Relaxed structures from a DFT study of these cases:
- the reaction O-H* + MoO2Cl2 → O-MoO2Cl* + HCl at a full inhibitor layer of bis(dimethylamino)dimethylsilane (bound by SiMe2(NMe2)2 + H* → SiC4H12N* + C2H7N; 2.1 per nm²), less one molecule per cell, on amorphous SiO2 with 4.1 OH per nm²
- MoO2Cl2 adsorbed on a full inhibitor layer of bis(dimethylamino)dimethylsilane (bound by SiMe2(NMe2)2 + H* → SiC4H12N* + C2H7N; 2.1 per nm²), less one molecule per cell, on amorphous SiO2 with 4.1 OH per nm²
- the reaction O-[C4H12NSi]* + MoO2Cl2 → O-MoOCl2(O[C4H12NSi])* at a full inhibitor layer of bis(dimethylamino)dimethylsilane (bound by SiMe2(NMe2)2 + H* → SiC4H12N* + C2H7N; 2.1 per nm²), less one molecule per cell, on amorphous SiO2 with 4.1 OH per nm²
- MoO2Cl2 adsorbed on a full inhibitor layer of bis(dimethylamino)dimethylsilane (bound by SiMe2(NMe2)2 + H* → SiC4H12N* + C2H7N; 2.1 per nm²) on amorphous SiO2 with 4.1 OH per nm²
- the reaction O-H* + MoO2Cl2 → O-MoO2Cl* + HCl at a full inhibitor layer of bis(dimethylamino)dimethylsilane (bound by SiMe2(NMe2)2 + H* → SiC4H12N* + C2H7N; 2.1 per nm²) on amorphous SiO2 with 4.1 OH per nm²
- the reaction O-[C4H12NSi]* + MoO2Cl2 → O-MoOCl2(O[C4H12NSi])* at a full inhibitor layer of bis(dimethylamino)dimethylsilane (bound by SiMe2(NMe2)2 + H* → SiC4H12N* + C2H7N; 2.1 per nm²) on amorphous SiO2 with 4.1 OH per nm²

They can include metastable forms and reference structures, such as a clean host or a free molecule. Learned potentials proposed many of the starting structures, and made any amorphous part.

A slab (C8H34N2O60Si31), relaxed in r2SCAN+rVV10 with the first 34 atoms held:
135
Lattice="12.0481 0 0 -0.1842 12.0409 0 0 0 27.5" pbc="T T F"
H 6.495 8.504 6
H 1.397 2.37 6.221
H 5.891 4.253 6.189
H 11.44 11.547 6.235
O 0.269 11.591 6.618
O 0.771 2.226 6.933
O 8.161 3.645 7.092
H 10.633 4.226 7.212
Si 6.606 3.958 7.436
Si 6.571 8.685 7.449
Si 0.771 0.764 7.654
O 7.192 10.182 7.743
H 2.94 4.14 7.884
Si 9.444 3.98 8.027
O 5.941 2.668 8.148
O 7.549 7.546 8.092
O 5.076 8.57 8.086
O 2.237 0.405 8.21
O 6.488 5.182 8.481
O 9.145 0.083 8.704
O 11.695 0.874 8.784
O 9.067 5.368 8.81
O 3.884 10.753 8.875
O 9.703 2.679 8.951
Si 7.654 6.183 8.968
Si 7.948 10.878 9
Si 3.326 0.06 9.347
Si 10.2 1.178 9.301
Si 4.285 9.267 9.312
O 8.806 9.659 9.647
O 2.968 8.441 9.835
O 6.863 11.426 10.101
O 5.329 9.28 10.562
O 2.308 11.819 10.685
Si 3.018 4.295 9.33
O 3.01 5.89 9.471
O 4.473 1.164 9.662
Si 5.365 2.515 9.663
O 4.388 3.748 9.991
O 1.811 3.582 10.144
O 7.318 6.455 10.525
Si 2.847 7.024 10.578
O 6.558 2.634 10.772
O 10.342 1.076 10.899
Si 9.186 9.486 11.224
O 1.401 6.8 11.282
O 11.742 3.254 11.54
O 10.658 10.032 11.522
O 4.13 7.036 11.585
Si 1.312 3.306 11.663
O 9.008 7.973 11.736
Si 7.086 11.493 11.707
O 9.068 3.159 11.838
Si 10.489 2.318 11.923
Si 4.967 8.404 11.92
O 7.964 0.86 12.022
Si 7.601 2.424 11.992
Si 7.667 7.09 11.965
Si 2.004 0.28 12.141
O 8.143 10.351 12.109
O 1.97 1.917 12.217
O 0.315 11.814 12.357
O 6.403 7.964 12.518
O 1.703 4.579 12.623
Si 1.164 6.121 12.742
O 5.838 11.365 12.725
Si 11.412 10.611 12.831
O 3.992 9.257 12.877
O 7.968 5.972 13.07
O 11.703 6.119 13.345
O 2.738 11.603 13.268
O 10.769 1.803 13.409
O 0.24 9.355 13.352
O 7.063 2.787 13.472
H 9.306 3.862 13.572
O 1.933 7.172 13.732
H 5.019 5.622 13.788
O 10.368 11.248 13.915
Si 3.365 10.276 13.973
Si 1.136 8.466 14.37
H 7.982 10.416 14.417
Si 5.936 11.343 14.385
Si 10.297 0.719 14.527
O 9.31 4.215 14.472
Si 8.573 5.662 14.542
H 4.81 4.117 14.678
O 8.725 1.027 14.758
Si 7.363 1.91 14.846
C 4.739 5.203 14.758
O 6.184 0.81 14.938
H 0.986 2.633 14.882
H 3.696 5.477 14.931
Si 11.308 6.448 14.919
O 2.282 9.479 14.893
O 7.14 10.393 14.882
O 4.553 10.736 14.946
O 9.718 6.742 14.966
H 2.363 3.707 15.148
H 5.998 8.222 15.276
O 0.083 7.786 15.402
C 1.598 3.113 15.649
O 7.432 5.602 15.667
O 11.156 0.856 15.864
O 11.713 5.221 15.855
H 7.485 3.756 16.102
Si 5.828 5.907 16.083
H 2.104 2.319 16.203
O 7.263 2.816 16.162
C 5.668 7.743 16.199
H 11.169 1.731 16.355
H 4.627 8.028 16.373
Si 0.517 4.144 16.744
H 4.164 3.703 16.937
H 6.268 8.174 17.003
H 9.708 4.264 17.101
N 11.389 3.057 17.466
N 5.549 5.141 17.584
H 2.24 5.71 17.586
C 4.813 3.909 17.787
H 5.482 3.05 17.916
C 10.094 3.603 17.874
H 9.376 2.791 18.013
C 1.444 5.108 18.034
H 0.858 1.791 18.214
C 11.938 2.192 18.517
H 6.952 6.39 18.532
H 0.767 5.788 18.556
H 11.269 1.344 18.685
H 4.184 3.992 18.681
C 6.395 5.469 18.715
H 10.163 4.166 18.816
H 1.908 4.458 18.777
H 7.125 4.67 18.917
H 0.014 2.727 19.467
H 5.798 5.611 19.624

A slab (C8Cl2H34MoN2O62Si31), relaxed in r2SCAN+rVV10 with the first 34 atoms held:
140
Lattice="12.0481 0 0 -0.1842 12.0409 0 0 0 27.5" pbc="T T F"
H 6.495 8.504 6
H 1.397 2.37 6.221
H 5.891 4.253 6.189
H 11.44 11.547 6.235
O 0.269 11.591 6.618
O 0.771 2.226 6.933
O 8.161 3.645 7.092
H 10.633 4.226 7.212
Si 6.606 3.958 7.436
Si 6.571 8.685 7.449
Si 0.771 0.764 7.654
O 7.192 10.182 7.743
H 2.94 4.14 7.884
Si 9.444 3.98 8.027
O 5.941 2.668 8.148
O 7.549 7.546 8.092
O 5.076 8.57 8.086
O 2.237 0.405 8.21
O 6.488 5.182 8.481
O 9.145 0.083 8.704
O 11.695 0.874 8.784
O 9.067 5.368 8.81
O 3.884 10.753 8.875
O 9.703 2.679 8.951
Si 7.654 6.183 8.968
Si 7.948 10.878 9
Si 3.326 0.06 9.347
Si 10.2 1.178 9.301
Si 4.285 9.267 9.312
O 8.806 9.659 9.647
O 2.968 8.441 9.835
O 6.863 11.426 10.101
O 5.329 9.28 10.562
O 2.308 11.819 10.685
Si 3.022 4.302 9.333
O 3.012 5.896 9.484
O 4.473 1.165 9.663
Si 5.369 2.514 9.666
O 4.392 3.748 9.991
O 1.813 3.599 10.153
O 7.304 6.463 10.518
Si 2.848 7.029 10.593
O 6.561 2.627 10.779
O 10.353 1.085 10.899
Si 9.189 9.475 11.219
O 1.413 6.793 11.32
O 11.746 3.271 11.549
O 10.671 10.01 11.494
O 4.129 7.047 11.6
Si 1.316 3.316 11.67
O 9.004 7.963 11.734
Si 7.097 11.49 11.707
O 9.076 3.163 11.843
Si 10.496 2.328 11.926
Si 4.967 8.415 11.926
O 7.981 0.856 12.02
Si 7.613 2.42 11.995
Si 7.653 7.089 11.962
Si 2.004 0.288 12.135
O 8.156 10.349 12.107
O 1.97 1.922 12.208
O 0.316 11.816 12.343
O 6.405 7.983 12.518
O 1.718 4.57 12.653
O 5.852 11.36 12.726
Si 1.188 6.115 12.786
Si 11.431 10.592 12.795
O 3.99 9.277 12.876
O 7.933 5.953 13.05
O 0.28 9.347 13.302
O 2.738 11.623 13.268
O 10.787 1.801 13.409
O 11.733 6.094 13.408
O 7.092 2.769 13.482
H 9.303 3.934 13.64
O 1.955 7.176 13.767
O 10.373 11.217 13.874
Si 3.368 10.298 13.974
H 5.111 4.941 14.126
Si 1.154 8.485 14.365
H 7.945 10.31 14.378
Si 5.945 11.338 14.387
Si 10.325 0.682 14.492
O 9.253 4.284 14.54
Si 8.517 5.742 14.554
O 8.774 1.022 14.782
H 2.138 3.16 14.823
O 6.211 0.805 14.935
Si 7.4 1.894 14.852
Si 11.254 6.539 14.925
O 9.677 6.855 14.864
O 2.279 9.513 14.896
O 7.132 10.371 14.889
O 4.548 10.767 14.95
H 5.217 7.888 14.961
C 4.807 4.813 15.169
H 3.751 5.085 15.235
H 1.603 1.541 15.272
H 4.91 3.755 15.408
O 0.068 7.851 15.39
H 3.293 2.013 15.512
C 2.26 2.365 15.561
O 7.412 5.83 15.685
O 11.245 0.739 15.811
O 11.584 5.336 15.965
C 5.313 7.684 16.031
O 7.278 2.784 16.173
Si 5.844 5.921 16.241
H 11.364 1.572 16.289
H 7.999 3.38 16.412
H 6.031 8.408 16.417
H 4.342 7.874 16.493
H 2.008 5.395 16.901
H 1.943 0.205 17.169
Si 1.822 2.979 17.249
O 0.107 3.108 17.16
O 9.497 4.023 17.402
Mo 11.068 4.54 17.613
H 5.385 3.431 17.667
C 2.342 4.707 17.684
H 3.423 4.834 17.777
N 5.777 5.489 17.899
C 2.175 0.42 18.212
N 2.255 1.852 18.447
C 5.761 4.131 18.411
Cl 10.837 6.721 18.363
H 6.224 7.447 18.534
H 2.946 11.98 18.455
H 1.898 5.039 18.627
H 6.762 3.788 18.707
H 1.212 12.002 18.832
C 6.267 6.423 18.901
H 7.306 6.207 19.19
H 5.118 4.076 19.3
C 2.548 2.178 19.831
Cl 11.472 4.01 19.839
H 5.65 6.363 19.806
H 2.588 3.256 19.976
H 3.518 1.755 20.118
H 1.787 1.772 20.506

A slab (C8Cl2H34MoN2O62Si31), relaxed in r2SCAN+rVV10 with the first 34 atoms held:
140
Lattice="12.0481 0 0 -0.1842 12.0409 0 0 0 27.5" pbc="T T F"
H 6.495 8.504 6
H 1.397 2.37 6.221
H 5.891 4.253 6.189
H 11.44 11.547 6.235
O 0.269 11.591 6.618
O 0.771 2.226 6.933
O 8.161 3.645 7.092
H 10.633 4.226 7.212
Si 6.606 3.958 7.436
Si 6.571 8.685 7.449
Si 0.771 0.764 7.654
O 7.192 10.182 7.743
H 2.94 4.14 7.884
Si 9.444 3.98 8.027
O 5.941 2.668 8.148
O 7.549 7.546 8.092
O 5.076 8.57 8.086
O 2.237 0.405 8.21
O 6.488 5.182 8.481
O 9.145 0.083 8.704
O 11.695 0.874 8.784
O 9.067 5.368 8.81
O 3.884 10.753 8.875
O 9.703 2.679 8.951
Si 7.654 6.183 8.968
Si 7.948 10.878 9
Si 3.326 0.06 9.347
Si 10.2 1.178 9.301
Si 4.285 9.267 9.312
O 8.806 9.659 9.647
O 2.968 8.441 9.835
O 6.863 11.426 10.101
O 5.329 9.28 10.562
O 2.308 11.819 10.685
Si 3.021 4.302 9.333
O 3.012 5.896 9.484
O 4.473 1.164 9.662
Si 5.369 2.514 9.666
O 4.39 3.747 9.991
O 1.81 3.6 10.152
O 7.305 6.463 10.518
Si 2.847 7.029 10.593
O 6.56 2.63 10.78
O 10.352 1.085 10.899
Si 9.189 9.475 11.219
O 1.412 6.794 11.318
O 10.671 10.011 11.491
O 11.745 3.27 11.552
O 4.129 7.047 11.601
Si 1.315 3.317 11.669
O 9.004 7.964 11.734
Si 7.097 11.491 11.707
O 9.076 3.163 11.846
Si 10.495 2.326 11.927
Si 4.968 8.415 11.926
O 7.981 0.857 12.017
Si 7.612 2.421 11.996
Si 7.654 7.089 11.961
Si 2.004 0.289 12.135
O 8.156 10.349 12.108
O 1.971 1.923 12.205
O 0.316 11.818 12.341
O 6.406 7.982 12.518
O 1.717 4.572 12.65
O 5.854 11.363 12.73
Si 1.187 6.116 12.784
Si 11.432 10.592 12.792
O 3.992 9.278 12.877
O 7.937 5.953 13.05
O 0.284 9.347 13.295
O 2.737 11.624 13.267
O 10.786 1.798 13.411
O 11.732 6.095 13.405
O 7.089 2.766 13.483
H 9.302 3.929 13.644
O 1.954 7.175 13.767
O 10.374 11.214 13.872
Si 3.367 10.299 13.973
H 5.109 4.922 14.134
Si 1.154 8.486 14.362
H 7.936 10.298 14.376
Si 5.944 11.339 14.391
Si 10.322 0.677 14.491
O 9.252 4.282 14.543
Si 8.517 5.74 14.554
O 8.77 1.015 14.775
H 2.102 3.214 14.803
O 6.209 0.806 14.942
Si 7.399 1.893 14.854
Si 11.256 6.539 14.924
O 9.677 6.851 14.869
O 2.279 9.513 14.895
O 7.129 10.371 14.894
H 5.195 7.877 14.967
O 4.546 10.768 14.95
H 1.543 1.59 15.199
C 4.801 4.804 15.178
H 3.748 5.083 15.24
H 3.243 2.023 15.439
H 4.897 3.747 15.426
O 0.065 7.855 15.384
C 2.216 2.391 15.511
O 7.407 5.827 15.68
O 11.236 0.732 15.813
O 11.593 5.339 15.963
C 5.307 7.676 16.035
O 7.289 2.783 16.176
Si 5.842 5.913 16.244
H 11.345 1.564 16.297
H 7.998 3.4 16.392
H 6.028 8.402 16.41
H 4.342 7.864 16.511
H 1.998 5.378 16.948
H 1.976 0.184 17.033
Si 1.803 2.952 17.223
O 0.087 3.098 17.155
O 9.495 4.092 17.412
Mo 11.084 4.552 17.62
H 5.373 3.428 17.687
C 2.339 4.664 17.704
H 3.421 4.78 17.781
N 5.784 5.484 17.903
C 2.176 0.362 18.089
H 2.94 11.916 18.343
N 2.248 1.786 18.376
C 5.771 4.128 18.419
Cl 10.963 6.734 18.388
H 6.275 7.439 18.518
H 6.776 3.78 18.694
H 1.914 4.971 18.664
H 1.196 11.92 18.669
C 6.299 6.417 18.894
H 7.336 6.182 19.175
H 5.148 4.08 19.322
C 2.524 2.063 19.774
Cl 11.458 3.984 19.843
H 5.69 6.378 19.804
H 2.567 3.136 19.956
H 3.489 1.627 20.058
H 1.753 1.639 20.426

A slab (C8Cl2H34MoN2O62Si31), relaxed in r2SCAN+rVV10 with the first 34 atoms held:
140
Lattice="12.0481 0 0 -0.1842 12.0409 0 0 0 27.5" pbc="T T F"
H 6.495 8.504 6
H 1.397 2.37 6.221
H 5.891 4.253 6.189
H 11.44 11.547 6.235
O 0.269 11.591 6.618
O 0.771 2.226 6.933
O 8.161 3.645 7.092
H 10.633 4.226 7.212
Si 6.606 3.958 7.436
Si 6.571 8.685 7.449
Si 0.771 0.764 7.654
O 7.192 10.182 7.743
H 2.94 4.14 7.884
Si 9.444 3.98 8.027
O 5.941 2.668 8.148
O 7.549 7.546 8.092
O 5.076 8.57 8.086
O 2.237 0.405 8.21
O 6.488 5.182 8.481
O 9.145 0.083 8.704
O 11.695 0.874 8.784
O 9.067 5.368 8.81
O 3.884 10.753 8.875
O 9.703 2.679 8.951
Si 7.654 6.183 8.968
Si 7.948 10.878 9
Si 3.326 0.06 9.347
Si 10.2 1.178 9.301
Si 4.285 9.267 9.312
O 8.806 9.659 9.647
O 2.968 8.441 9.835
O 6.863 11.426 10.101
O 5.329 9.28 10.562
O 2.308 11.819 10.685
Si 3.01 4.289 9.328
O 2.981 5.881 9.488
O 4.474 1.164 9.662
Si 5.362 2.518 9.662
O 4.383 3.749 9.99
O 1.801 3.544 10.112
O 7.318 6.447 10.527
Si 2.833 7.029 10.585
O 6.557 2.639 10.771
O 10.346 1.091 10.901
Si 9.178 9.476 11.226
O 1.386 6.825 11.294
O 10.654 10.013 11.52
Si 1.32 3.302 11.643
O 11.746 3.272 11.554
O 4.118 7.039 11.588
O 8.992 7.967 11.747
Si 7.09 11.504 11.703
O 9.068 3.175 11.848
Si 10.489 2.335 11.926
Si 4.962 8.401 11.921
O 7.972 0.87 12.02
Si 7.607 2.435 11.985
Si 7.654 7.074 11.975
Si 1.996 0.277 12.138
O 8.138 10.354 12.11
O 1.962 1.911 12.206
O 0.311 11.799 12.349
O 6.397 7.964 12.519
O 1.76 4.586 12.561
Si 1.194 6.11 12.747
O 5.836 11.395 12.716
Si 11.41 10.595 12.826
O 3.998 9.271 12.877
O 7.949 5.955 13.084
O 2.728 11.606 13.268
O 10.766 1.816 13.413
O 11.755 6.028 13.396
O 0.229 9.339 13.362
O 7.05 2.778 13.469
O 1.95 7.173 13.731
H 9.31 3.892 13.765
O 10.356 11.244 13.892
Si 3.354 10.28 13.973
H 7.929 10.345 14.295
Si 1.142 8.455 14.374
Si 5.926 11.336 14.37
Si 10.321 0.709 14.523
H 0.685 2.823 14.584
O 9.086 4.208 14.65
Si 8.505 5.73 14.597
O 8.751 1.051 14.768
Si 7.393 1.911 14.816
O 7.138 10.388 14.843
H 2.193 3.7 14.879
Si 11.315 6.426 14.941
O 9.737 6.756 14.886
O 2.277 9.482 14.893
O 4.541 10.76 14.941
O 6.2 0.802 14.954
H 5.622 8.276 15.173
C 1.398 3.127 15.353
O 0.101 7.761 15.408
H 5.852 4.891 15.712
O 7.364 5.95 15.709
H 1.842 2.216 15.759
Cl 4.674 4.317 15.79
O 11.185 0.814 15.852
O 11.609 5.233 15.962
H 4.552 7.157 16.017
O 7.199 2.731 16.201
C 5.363 7.875 16.154
H 8.605 8.755 16.163
H 11.227 1.682 16.377
Si 0.506 4.081 16.658
H 4.996 8.705 16.759
Si 6.886 7.105 16.869
C 8.291 8.294 17.097
H 9.652 3.977 17.153
Cl 3.898 1.23 17.281
H 2.207 5.702 17.347
N 11.465 2.947 17.448
Mo 6.064 1.912 17.496
H 9.169 7.821 17.543
H 7.963 9.093 17.767
C 10.162 3.409 17.929
C 1.638 4.923 17.862
O 6.884 0.531 17.992
H 1.059 1.784 18.101
H 9.54 2.543 18.177
H 2.361 4.229 18.298
N 6.533 6.308 18.331
H 4.452 6.574 18.256
C 0.086 2.123 18.464
H 11.531 1.236 18.673
H 1.083 5.397 18.675
H 8.56 5.9 18.707
O 6.084 2.938 18.825
H 10.25 4.026 18.832
C 5.218 6.195 18.93
H 4.981 5.151 19.162
C 7.593 5.846 19.208
H 0.238 2.67 19.403
H 7.427 4.805 19.504
H 5.16 6.769 19.865
H 7.653 6.454 20.122

A slab (C8ClH33MoN2O62Si31), relaxed in r2SCAN+rVV10 with the first 34 atoms held:
138
Lattice="12.0481 0 0 -0.1842 12.0409 0 0 0 27.5" pbc="T T F"
H 6.495 8.504 6
H 1.397 2.37 6.221
H 5.891 4.253 6.189
H 11.44 11.547 6.235
O 0.269 11.591 6.618
O 0.771 2.226 6.933
O 8.161 3.645 7.092
H 10.633 4.226 7.212
Si 6.606 3.958 7.436
Si 6.571 8.685 7.449
Si 0.771 0.764 7.654
O 7.192 10.182 7.743
H 2.94 4.14 7.884
Si 9.444 3.98 8.027
O 5.941 2.668 8.148
O 7.549 7.546 8.092
O 5.076 8.57 8.086
O 2.237 0.405 8.21
O 6.488 5.182 8.481
O 9.145 0.083 8.704
O 11.695 0.874 8.784
O 9.067 5.368 8.81
O 3.884 10.753 8.875
O 9.703 2.679 8.951
Si 7.654 6.183 8.968
Si 7.948 10.878 9
Si 3.326 0.06 9.347
Si 10.2 1.178 9.301
Si 4.285 9.267 9.312
O 8.806 9.659 9.647
O 2.968 8.441 9.835
O 6.863 11.426 10.101
O 5.329 9.28 10.562
O 2.308 11.819 10.685
Si 3.023 4.296 9.328
O 3.018 5.89 9.47
O 4.472 1.163 9.66
Si 5.364 2.513 9.663
O 4.391 3.748 9.991
O 1.814 3.579 10.136
O 7.324 6.444 10.528
Si 2.847 7.024 10.576
O 6.551 2.619 10.779
O 10.333 1.08 10.9
Si 9.179 9.475 11.225
O 1.393 6.799 11.265
O 11.731 3.268 11.505
O 10.649 10.026 11.519
Si 1.3 3.31 11.649
O 4.121 7.038 11.592
O 9.001 7.964 11.743
Si 7.086 11.495 11.706
O 9.054 3.174 11.819
Si 10.475 2.341 11.903
Si 4.968 8.401 11.922
Si 7.601 2.428 11.994
Si 7.665 7.069 11.978
Si 1.992 0.283 12.136
O 7.963 0.86 12.051
O 8.135 10.346 12.108
O 1.95 1.921 12.214
O 0.303 11.816 12.344
O 6.405 7.961 12.512
O 1.686 4.581 12.611
Si 1.15 6.125 12.725
O 5.83 11.368 12.713
Si 11.395 10.62 12.826
O 3.994 9.27 12.87
O 7.967 5.955 13.087
O 11.687 6.123 13.321
O 2.723 11.607 13.265
O 10.755 1.854 13.396
O 0.215 9.368 13.368
O 7.063 2.785 13.481
H 9.379 3.886 13.722
O 1.918 7.179 13.711
O 10.334 11.28 13.881
Si 3.356 10.28 13.967
H 7.934 10.321 14.316
Si 1.125 8.468 14.364
Si 5.934 11.327 14.369
Si 10.346 0.751 14.519
O 9.166 4.193 14.61
Si 8.511 5.684 14.6
Si 7.391 1.914 14.831
O 7.131 10.359 14.846
O 6.231 0.79 14.93
O 8.79 1.104 14.851
Si 11.294 6.446 14.897
O 9.711 6.745 14.94
O 2.274 9.479 14.884
O 4.541 10.759 14.941
H 5.587 8.145 14.969
H 1.924 3.142 15.065
H 2.649 4.725 15.348
H 4.555 6.742 15.25
O 0.082 7.772 15.397
O 7.368 5.792 15.7
C 5.153 7.512 15.744
O 11.309 0.843 15.781
C 2.185 3.866 15.841
O 11.692 5.194 15.809
H 11.534 1.726 16.219
O 7.198 2.836 16.163
H 4.487 8.134 16.346
H 2.943 3.415 16.484
H 8.075 8.706 16.505
Si 6.548 6.794 16.735
Si 0.683 4.391 16.79
H 9.934 3.737 17.101
N 11.875 2.952 17.319
H 3.971 5.642 17.311
C 7.749 8.076 17.333
C 10.513 3.161 17.823
H 8.638 7.626 17.78
H 1.605 1.947 17.865
Mo 6.844 2.331 17.925
H 1.535 6.43 17.883
H 10.031 2.187 17.957
O 7.399 0.756 18.117
N 5.918 5.889 18.078
H 7.291 8.729 18.08
C 1.068 5.504 18.226
C 0.6 2.12 18.254
C 4.474 5.833 18.257
H 0.113 1.149 18.363
Cl 4.644 2.31 18.481
H 4.064 6.761 18.684
H 10.493 3.672 18.793
H 0.152 5.778 18.756
H 1.745 5.035 18.943
H 4.216 5.019 18.94
O 7.725 3.273 19.004
H 0.68 2.579 19.248
H 7.669 5.979 19.252
C 6.587 6.017 19.37
H 6.324 6.955 19.881
H 6.303 5.187 20.022

A slab (C8Cl2H34MoN2O62Si31), relaxed in r2SCAN+rVV10 with the first 34 atoms held:
140
Lattice="12.0481 0 0 -0.1842 12.0409 0 0 0 27.5" pbc="T T F"
H 6.495 8.504 6
H 1.397 2.37 6.221
H 5.891 4.253 6.189
H 11.44 11.547 6.235
O 0.269 11.591 6.618
O 0.771 2.226 6.933
O 8.161 3.645 7.092
H 10.633 4.226 7.212
Si 6.606 3.958 7.436
Si 6.571 8.685 7.449
Si 0.771 0.764 7.654
O 7.192 10.182 7.743
H 2.94 4.14 7.884
Si 9.444 3.98 8.027
O 5.941 2.668 8.148
O 7.549 7.546 8.092
O 5.076 8.57 8.086
O 2.237 0.405 8.21
O 6.488 5.182 8.481
O 9.145 0.083 8.704
O 11.695 0.874 8.784
O 9.067 5.368 8.81
O 3.884 10.753 8.875
O 9.703 2.679 8.951
Si 7.654 6.183 8.968
Si 7.948 10.878 9
Si 3.326 0.06 9.347
Si 10.2 1.178 9.301
Si 4.285 9.267 9.312
O 8.806 9.659 9.647
O 2.968 8.441 9.835
O 6.863 11.426 10.101
O 5.329 9.28 10.562
O 2.308 11.819 10.685
Si 3.009 4.296 9.333
O 3.021 5.893 9.466
O 4.474 1.161 9.66
Si 5.365 2.514 9.668
O 4.376 3.74 9.991
O 1.794 3.612 10.166
O 7.303 6.466 10.515
Si 2.86 7.023 10.576
O 6.533 2.63 10.801
O 10.354 1.103 10.902
Si 9.191 9.47 11.213
O 1.425 6.794 11.295
O 10.681 10.002 11.445
O 11.73 3.272 11.587
O 4.142 7.037 11.584
Si 1.297 3.319 11.684
O 9.008 7.962 11.737
Si 7.101 11.49 11.708
O 9.042 3.165 11.81
Si 10.455 2.349 11.944
Si 4.98 8.403 11.92
O 7.975 0.856 12.009
Si 7.604 2.424 12.005
Si 7.67 7.068 11.961
Si 2.005 0.298 12.131
O 8.164 10.347 12.109
O 1.974 1.931 12.22
O 0.312 11.834 12.321
O 6.411 7.954 12.525
O 1.697 4.577 12.664
Si 11.456 10.578 12.735
O 5.866 11.347 12.744
Si 1.17 6.122 12.753
O 3.993 9.258 12.871
O 7.987 5.915 13.024
O 0.348 9.35 13.202
O 11.695 6.172 13.309
O 2.736 11.62 13.263
O 10.749 1.767 13.416
O 7.062 2.708 13.506
H 4.733 5.986 13.828
O 1.942 7.156 13.765
O 10.393 11.148 13.84
Si 3.362 10.287 13.957
H 5.051 4.297 14.215
Si 1.154 8.491 14.315
H 7.868 10.164 14.313
Si 10.29 0.613 14.439
Si 5.941 11.291 14.403
C 4.705 5.248 14.632
Si 8.511 5.77 14.554
O 8.729 0.88 14.729
O 9.198 4.331 14.781
Si 11.259 6.57 14.85
O 9.68 6.877 14.833
Si 7.399 1.812 14.854
H 3.658 5.135 14.92
O 2.274 9.502 14.881
O 7.113 10.298 14.894
O 6.195 0.746 14.999
O 4.539 10.719 14.951
O 0.02 7.923 15.322
H 8.726 3.767 15.432
H 1.884 3.561 15.491
O 7.307 6.055 15.575
O 11.173 0.783 15.789
O 11.679 5.393 15.843
H 0.513 2.584 15.997
Si 5.761 5.794 16.048
O 7.56 2.762 16.132
H 5.087 8.149 16.145
H 11.287 0.015 16.352
C 1.291 3.257 16.36
H 4.24 3.33 16.483
H 6.837 3.451 16.493
H 2.358 6.337 16.715
C 5.217 7.353 16.883
H 1.931 2.707 17.045
Si 0.54 4.789 17.065
H 10.267 3.114 17.183
N 5.903 4.427 17.167
C 4.713 3.606 17.425
H 9.743 5.452 17.441
H 4.282 7.249 17.434
C 1.739 6.097 17.585
H 5.987 7.692 17.58
H 5.009 2.687 17.937
H 1.234 7.012 17.896
H 3.979 4.12 18.054
C 10.698 3.174 18.186
H 7.473 5.372 18.201
H 11.408 2.36 18.313
N 11.381 4.478 18.389
C 6.613 4.738 18.416
C 10.34 5.545 18.35
H 2.393 5.783 18.398
H 10.807 6.529 18.381
H 9.9 3.075 18.923
H 6.972 3.816 18.881
H 5.968 5.259 19.131
H 9.695 5.438 19.222
Cl 1.662 3.021 19.719
O 0.274 6.239 20.308
Mo 0.167 4.584 20.619
O 10.624 4.169 21
Cl 1.209 4.417 22.647
